Relaxed crystal structures

TiBO3 (R-3c), relaxed in PBE:
{"group": "R-3c", "cell": {"a": 4.696, "c": 14.995}, "sites": [["B", "6a", 0, 0, 0.25], ["Ti", "6b", 0, 0, 0], ["O", "18e", 0.2955, 0, 0.25]]}

BeSiO3 (R-3c), relaxed in PBE:
{"group": "R-3c", "cell": {"a": 4.523, "c": 12.676}, "sites": [["Be", "6a", 0, 0, 0.25], ["Si", "6b", 0, 0, 0], ["O", "18e", 0.349, 0, 0.25]]}

BeO (P63/mmc), no spin, relaxed in PBE:
{"group": "P6_3/mmc", "cell": {"a": 2.687, "c": 6.129}, "sites": [["Be", "2c", "1/3", "2/3", 0.25], ["O", "2d", "1/3", "2/3", 0.75]]}

BeTiO3 (R-3c), relaxed in PBE:
{"group": "R-3c", "cell": {"a": 4.784, "c": 13.99}, "sites": [["Be", "6a", 0, 0, 0.25], ["Ti", "6b", 0, 0, 0], ["O", "18e", 0.3287, 0, 0.25]]}

ScAlO3 (R-3c), relaxed in PBE:
{"group": "R-3c", "cell": {"a": 5.161, "c": 12.611}, "sites": [["Sc", "6a", 0, 0, 0.25], ["Al", "6b", 0, 0, 0], ["O", "18e", 0.3942, 0, 0.25]]}
